Relaxed structures from a DFT study of Cu on Ti's site in TiN (Fm-3m)

They can include metastable forms and reference structures, such as a clean host or a free molecule. Learned potentials proposed many of the starting structures, and made any amorphous part.

A periodic cell (CuN64Ti63), relaxed in PBEsol:
128
Lattice="0 8.4076 8.4076 8.4076 0 8.4076 8.4076 8.4076 0" pbc="T T T"
N 2.101 2.102 2.102
N 4.202 4.204 2.1
N 6.305 6.306 2.103
Ti 6.344 8.41 2.102
Ti 10.469 8.41 2.097
N 8.41 8.404 2.156
N 4.202 2.1 4.203
Ti 6.296 2.089 4.209
N 2.098 4.205 4.204
Ti 4.199 4.207 4.201
N 6.307 4.205 4.204
Ti 8.409 4.21 4.199
N 4.203 6.308 4.204
Ti 6.297 6.321 4.206
N 8.407 6.311 4.201
Ti 10.516 6.321 4.207
N 6.307 8.408 4.198
Ti 8.411 8.405 4.249
N 10.504 8.408 4.197
Ti 12.605 8.406 4.199
Ti 6.297 10.495 4.205
N 8.406 10.506 4.201
Ti 10.516 10.495 4.206
Ti 4.207 2.111 6.32
N 6.305 2.102 6.307
Ti 8.405 2.105 6.336
N 4.202 4.205 6.308
Ti 6.318 4.2 6.298
N 8.406 4.199 6.308
Ti 10.494 4.2 6.299
N 2.101 6.306 6.306
Ti 4.205 6.299 6.321
N 6.303 6.305 6.304
Ti 8.403 6.289 6.316
N 10.509 6.305 6.304
Ti 12.615 6.298 6.321
N 4.199 8.408 6.31
Ti 6.314 8.411 6.288
N 8.406 8.409 6.326
Ti 10.497 8.412 6.287
N 12.613 8.408 6.309
Ti 4.204 10.518 6.321
N 6.303 10.512 6.304
Ti 8.403 10.529 6.316
N 10.509 10.512 6.304
Ti 6.319 12.611 6.299
N 8.407 12.618 6.309
Ti 10.493 12.61 6.299
Ti 8.404 14.714 6.346
Cu 8.308 0.098 8.315
N 8.411 2.171 8.412
N 6.307 4.202 8.408
N 10.505 4.201 8.408
Ti 12.606 4.208 8.41
Ti 8.41 4.258 8.411
Ti 2.096 6.346 8.406
N 4.196 6.31 8.408
Ti 6.285 6.317 8.405
N 8.406 6.324 8.407
Ti 10.526 6.318 8.404
N 12.616 6.309 8.408
Ti 14.717 6.339 8.406
N 2.154 8.404 8.412
Ti 4.247 8.404 8.411
N 6.324 8.409 8.407
Ti 8.411 8.404 8.412
N 10.49 8.409 8.407
Ti 12.556 8.405 8.411
N 14.644 8.404 8.412
Ti 2.1 10.47 8.406
N 4.196 10.507 8.408
Ti 6.286 10.5 8.405
N 8.406 10.491 8.407
Ti 10.525 10.5 8.405
N 12.615 10.508 8.408
Ti 14.71 10.481 8.407
N 6.308 12.615 8.408
Ti 8.41 12.567 8.412
N 10.504 12.616 8.408
Ti 12.605 12.617 8.41
N 8.411 14.66 8.412
Ti 8.405 2.098 10.478
Ti 6.319 4.2 10.518
N 8.406 4.198 10.507
Ti 10.493 4.2 10.517
Ti 4.206 6.299 10.495
N 6.303 6.305 10.511
Ti 8.403 6.289 10.498
N 10.51 6.305 10.511
Ti 12.614 6.299 10.495
N 4.199 8.408 10.505
Ti 6.315 8.412 10.527
N 8.406 8.409 10.492
Ti 10.497 8.412 10.528
N 12.613 8.408 10.506
Ti 4.205 10.517 10.495
N 6.303 10.512 10.511
Ti 8.403 10.529 10.499
N 10.51 10.512 10.511
Ti 12.615 10.517 10.496
N 14.713 10.509 10.51
Ti 6.32 12.61 10.517
N 8.407 12.619 10.506
Ti 10.493 12.609 10.517
N 12.61 12.612 10.508
Ti 8.404 14.719 10.471
N 10.509 14.713 10.511
Ti 8.409 4.208 12.609
Ti 6.297 6.32 12.616
N 8.406 6.31 12.615
Ti 10.516 6.321 12.616
N 6.306 8.408 12.617
Ti 8.41 8.405 12.558
N 10.505 8.408 12.618
Ti 12.606 8.406 12.608
N 8.406 10.507 12.615
Ti 10.516 10.495 12.616
N 12.61 10.508 12.612
N 10.506 12.612 12.611
Ti 12.607 12.615 12.609
N 14.714 12.612 12.612
N 12.61 14.716 12.611
N 8.411 8.404 14.646
Ti 6.334 8.41 14.711
Ti 10.476 8.41 14.719
N 10.508 10.51 14.714
N 12.61 12.612 14.716
N 14.713 14.714 14.714
